Relaxed surfaces of InN5Sc5 (P4/mmm)

Miller indices refer to the conventional cell with roughly a = 3.1 Å, c = 14.0 Å. A slab's termination, or an adsorbate's site, needn't be the most stable one. Unless it was free, the lattice is the bulk crystal's, which may come from another functional.

A (001) slab (1 In, 5 N and 5 Sc atoms), relaxed in PBEsol with the first 4 atoms held:
11
Lattice="3.1403 0 0 0 3.1403 0 0 0 26.3313" pbc="T T F"
N 0 0 11.881
Sc 1.57 1.57 11.881
Sc 0 0 14.107
N 1.57 1.57 14.136
N 0 0 7.457
Sc 1.57 1.57 7.468
Sc 0 0 9.643
N 1.57 1.57 9.642
N 0 0 16.34
Sc 1.57 1.57 16.286
In 0 0 18.727

A (111) slab (10 In, 50 N and 50 Sc atoms), relaxed in PBEsol:
110
Lattice="8.882 0 0 2.2205 14.1762 0 0 0 25.8654" pbc="T T F"
In 8.885 0.24 7.495
N 8.883 2.453 7.965
Sc 2.286 2.564 8.032
N 4.442 2.611 8.03
Sc 6.598 2.564 8.032
N 2.212 4.669 8.238
N 6.671 4.668 8.238
Sc 4.441 4.707 8.272
Sc 8.883 4.683 8.26
Sc 2.218 6.874 8.586
N 4.44 6.901 8.565
Sc 6.664 6.873 8.587
N 8.882 6.874 8.555
Sc 8.883 9.05 8.916
N 2.217 9.1 8.897
Sc 4.438 9.052 8.917
N 6.663 9.092 8.899
Sc 6.66 11.141 9.285
Sc 2.22 11.164 9.264
N 4.438 11.218 9.261
N 8.882 11.219 9.258
In 4.573 13.565 9.281
In 8.739 13.559 9.263
N 2.224 2.235 10.108
Sc 4.442 2.166 10.082
N 6.661 2.233 10.108
Sc 8.883 2.194 10.122
N 8.882 4.346 10.39
Sc 2.224 4.376 10.432
N 4.441 4.366 10.418
Sc 6.658 4.376 10.432
N 2.219 6.566 10.717
Sc 4.44 6.555 10.741
N 6.663 6.564 10.718
Sc 8.883 6.555 10.74
Sc 2.218 8.739 11.085
Sc 6.663 8.733 11.09
N 4.44 8.773 11.061
N 8.883 8.77 11.055
N 2.221 10.928 11.378
Sc 4.438 10.926 11.419
N 6.659 10.917 11.386
Sc 8.883 10.93 11.42
In 2.238 13.471 11.773
In 6.648 13.482 11.787
Sc 2.225 1.84 12.254
N 4.441 1.836 12.287
Sc 6.658 1.84 12.254
N 8.884 1.841 12.278
N 2.221 4.001 12.606
Sc 4.441 4.025 12.598
N 6.662 4.002 12.605
Sc 8.883 4.029 12.607
Sc 2.22 6.219 12.933
N 4.44 6.223 12.939
Sc 6.661 6.219 12.933
N 8.883 6.214 12.927
N 2.22 8.437 13.259
Sc 4.44 8.408 13.258
N 6.661 8.435 13.26
Sc 8.882 8.413 13.268
Sc 2.216 10.597 13.612
N 4.439 10.596 13.588
Sc 6.665 10.597 13.612
N 8.882 10.602 13.579
In 4.423 13.142 14.093
In 8.895 13.131 14.079
Sc 4.44 1.507 14.445
Sc 8.885 1.511 14.447
N 2.22 1.509 14.488
N 6.664 1.52 14.48
Sc 2.223 3.698 14.78
N 4.44 3.667 14.811
Sc 6.66 3.705 14.775
N 8.883 3.664 14.804
N 2.222 5.871 15.148
Sc 4.44 5.883 15.125
N 6.66 5.873 15.147
Sc 8.883 5.883 15.124
Sc 2.217 8.061 15.433
Sc 6.665 8.062 15.434
N 8.882 8.071 15.448
N 4.44 8.091 15.475
Sc 4.44 10.243 15.744
N 2.217 10.203 15.758
N 6.662 10.205 15.757
Sc 8.881 10.271 15.783
N 4.441 1.218 16.607
N 8.885 1.219 16.605
Sc 2.221 1.273 16.601
Sc 6.663 1.296 16.581
In 2.089 13.048 16.584
In 6.804 13.054 16.603
Sc 4.44 3.388 16.949
Sc 8.885 3.385 16.948
N 2.224 3.337 16.968
N 6.659 3.345 16.967
N 8.883 5.536 17.301
Sc 2.223 5.563 17.279
N 4.441 5.563 17.31
Sc 6.659 5.564 17.279
Sc 8.882 7.731 17.594
N 2.229 7.768 17.627
Sc 4.44 7.754 17.605
N 6.652 7.769 17.627
N 8.881 9.827 17.836
Sc 2.155 9.873 17.833
Sc 6.725 9.874 17.834
N 4.44 9.984 17.901
In 4.438 12.198 18.37

A (113) slab (6 In, 30 N and 30 Sc atoms), relaxed in PBEsol with the first 27 atoms held:
66
Lattice="4.441 0 0 2.2205 15.5051 0 0 0 28.7327" pbc="T T F"
Sc 2.22 7.378 12.315
N 4.441 7.404 12.327
N 2.22 2.377 12.395
Sc 4.441 2.403 12.407
In 4.441 12.643 12.361
N 2.22 9.369 13.262
Sc 4.441 9.365 13.261
Sc 2.22 4.414 13.364
N 4.441 4.414 13.364
Sc 2.22 14.967 13.467
N 4.441 14.964 13.465
N 2.22 6.45 14.333
Sc 4.441 6.424 14.32
Sc 2.22 1.449 14.412
N 4.441 1.423 14.4
In 2.22 11.689 14.366
Sc 2.22 8.411 15.266
N 4.441 8.415 15.267
N 2.22 3.46 15.369
Sc 4.441 3.46 15.369
N 2.22 14.01 15.47
Sc 4.441 14.013 15.472
Sc 2.22 5.47 16.325
N 4.441 5.496 16.338
N 2.22 0.469 16.405
Sc 4.441 0.495 16.418
In 4.441 10.735 16.371
Sc 2.22 2.438 7.564
N 4.441 2.435 7.586
In 4.441 14.665 8.335
N 2.22 4.333 8.44
Sc 4.441 4.348 8.46
N 2.22 1.369 9.421
Sc 4.441 1.417 9.417
Sc 2.22 6.335 9.403
N 4.441 6.36 9.392
Sc 2.22 3.384 10.437
N 4.441 3.363 10.405
Sc 4.441 8.329 10.352
N 2.22 8.369 10.353
In 2.22 13.762 10.392
N 2.22 5.39 11.341
Sc 2.22 10.258 11.303
N 4.441 10.273 11.318
Sc 4.441 5.384 11.37
Sc 2.22 0.416 11.48
N 4.441 0.37 11.464
Sc 4.441 7.465 17.299
N 2.22 7.555 17.303
Sc 2.22 2.491 17.368
N 4.441 2.477 17.388
Sc 2.22 13.141 17.441
N 4.441 13.136 17.414
N 2.22 4.51 18.317
Sc 4.441 4.497 18.295
In 2.22 9.723 18.32
N 2.22 15.018 18.386
Sc 4.441 15.057 18.386
N 2.22 1.527 19.339
Sc 4.441 1.548 19.331
N 4.441 6.448 19.284
Sc 2.22 6.465 19.316
Sc 2.22 3.532 20.278
N 4.441 3.535 20.294
N 2.22 5.461 21.137
Sc 4.441 5.451 21.13

A (112) slab (5 In, 25 N and 25 Sc atoms), relaxed in PBEsol:
55
Lattice="4.441 0 0 0 14.6886 0 0 0 26.0455" pbc="T T F"
N 0 2.495 7.615
Sc 2.22 2.494 7.579
Sc 0 4.52 8.189
N 2.22 4.501 8.172
In 2.22 14.109 8.724
Sc 2.22 6.637 8.826
N 0 6.665 8.807
Sc 0 8.742 9.484
N 2.22 8.786 9.477
N 2.22 1.683 9.578
Sc 0 1.751 9.59
N 0 10.846 10.142
Sc 2.22 10.776 10.141
N 0 3.85 10.245
Sc 2.22 3.879 10.276
In 0 13.137 10.601
Sc 0 5.992 10.911
N 2.22 5.987 10.885
N 0 8.131 11.544
Sc 2.22 8.099 11.572
Sc 2.22 1.086 11.725
N 0 1.131 11.762
Sc 0 10.217 12.249
N 2.22 10.221 12.188
Sc 0 3.199 12.36
N 2.22 3.182 12.355
N 0 5.33 13.023
Sc 2.22 5.33 13.023
In 2.22 12.675 13.023
Sc 0 7.461 13.685
N 2.22 7.479 13.69
Sc 0 0.444 13.797
N 2.22 0.44 13.857
N 0 9.529 14.283
Sc 2.22 9.574 14.32
N 0 2.529 14.502
Sc 2.22 2.561 14.474
Sc 0 4.668 15.134
N 2.22 4.673 15.16
In 0 12.212 15.444
N 0 6.811 15.801
Sc 2.22 6.782 15.77
N 0 14.503 15.903
Sc 2.22 14.573 15.905
Sc 0 8.91 16.455
N 2.22 8.978 16.468
Sc 0 1.919 16.561
N 2.22 1.874 16.569
N 0 3.996 17.239
Sc 2.22 4.024 17.219
In 2.22 11.24 17.321
Sc 0 6.14 17.856
N 2.22 6.159 17.874
N 0 8.166 18.431
Sc 2.22 8.166 18.466

A (111) slab (5 In, 25 N and 25 Sc atoms), relaxed in PBEsol with the first 22 atoms held:
55
Lattice="4.441 0 0 2.2205 14.1762 0 0 0 25.4629" pbc="T T F"
N 2.22 6.566 10.74
Sc 4.441 6.566 10.74
Sc 2.22 8.765 11.088
N 4.441 8.793 11.093
N 2.22 10.942 11.434
Sc 4.441 10.939 11.433
In 2.22 13.481 11.836
Sc 2.22 1.846 12.239
N 4.441 1.843 12.239
N 2.22 3.991 12.58
Sc 4.441 4.02 12.584
Sc 2.22 6.219 12.933
N 4.441 6.219 12.933
N 2.22 8.446 13.286
Sc 4.441 8.417 13.281
Sc 2.22 10.591 13.626
N 4.441 10.595 13.627
In 4.441 13.133 14.029
N 2.22 1.495 14.432
Sc 4.441 1.499 14.432
N 4.441 3.644 14.773
Sc 2.22 3.672 14.777
In 4.441 0.252 7.388
N 4.441 2.486 7.944
Sc 2.22 2.583 8.018
N 2.22 4.68 8.219
Sc 4.441 4.719 8.256
Sc 2.22 6.896 8.599
N 4.441 6.893 8.564
N 2.22 9.118 8.92
Sc 4.441 9.08 8.936
Sc 2.22 11.193 9.295
N 4.441 11.227 9.283
In 4.441 13.59 9.4
N 2.22 2.247 10.081
Sc 4.441 2.186 10.103
Sc 2.22 4.381 10.423
N 4.441 4.36 10.374
N 2.22 5.85 15.14
Sc 4.441 5.868 15.122
Sc 2.22 8.049 15.449
N 4.441 8.053 15.46
N 2.22 10.194 15.799
Sc 4.441 10.254 15.838
Sc 2.22 1.243 16.542
N 4.441 1.178 16.561
In 2.22 13.017 16.76
N 2.22 3.288 16.941
Sc 4.441 3.354 16.929
Sc 2.22 5.533 17.273
N 4.441 5.482 17.288
N 2.22 7.701 17.625
Sc 4.441 7.71 17.611
Sc 2.22 9.822 17.873
N 4.441 9.78 17.874

A (110) slab (5 In, 25 N and 25 Sc atoms), relaxed in PBEsol:
55
Lattice="4.441 0 0 0 14.0012 0 0 0 23.782" pbc="T T F"
In 2.22 0 7.107
Sc 0 2.656 7.544
N 0 4.763 7.481
Sc 2.22 4.792 7.5
Sc 0 7.001 7.496
N 2.22 7.001 7.475
N 0 9.238 7.481
Sc 2.22 9.209 7.5
Sc 0 11.345 7.544
N 2.22 2.642 7.551
N 2.22 11.359 7.551
In 0 0 9.573
N 0 2.592 9.672
Sc 2.22 2.572 9.673
Sc 0 4.791 9.689
N 2.22 4.769 9.668
N 0 7.001 9.654
Sc 2.22 7.001 9.674
Sc 0 9.21 9.689
N 2.22 9.233 9.668
N 0 11.41 9.672
Sc 2.22 11.429 9.673
In 2.22 0 11.891
Sc 0 2.561 11.891
N 2.22 2.562 11.891
N 0 4.752 11.891
Sc 2.22 4.772 11.891
Sc 0 7.001 11.891
N 2.22 7.001 11.891
N 0 9.249 11.891
Sc 2.22 9.229 11.891
Sc 0 11.44 11.891
N 2.22 11.439 11.891
N 0 2.592 14.11
Sc 2.22 2.572 14.109
Sc 0 4.791 14.093
N 2.22 4.769 14.114
N 0 7.001 14.128
Sc 2.22 7.001 14.108
Sc 0 9.21 14.093
N 2.22 9.233 14.114
N 0 11.41 14.11
Sc 2.22 11.429 14.109
In 0 0 14.209
N 2.22 2.642 16.231
Sc 0 2.656 16.238
Sc 0 11.345 16.238
N 2.22 11.359 16.231
N 0 4.763 16.301
Sc 2.22 4.792 16.282
Sc 0 7.001 16.286
N 2.22 7.001 16.307
N 0 9.238 16.301
Sc 2.22 9.209 16.282
In 2.22 0 16.675
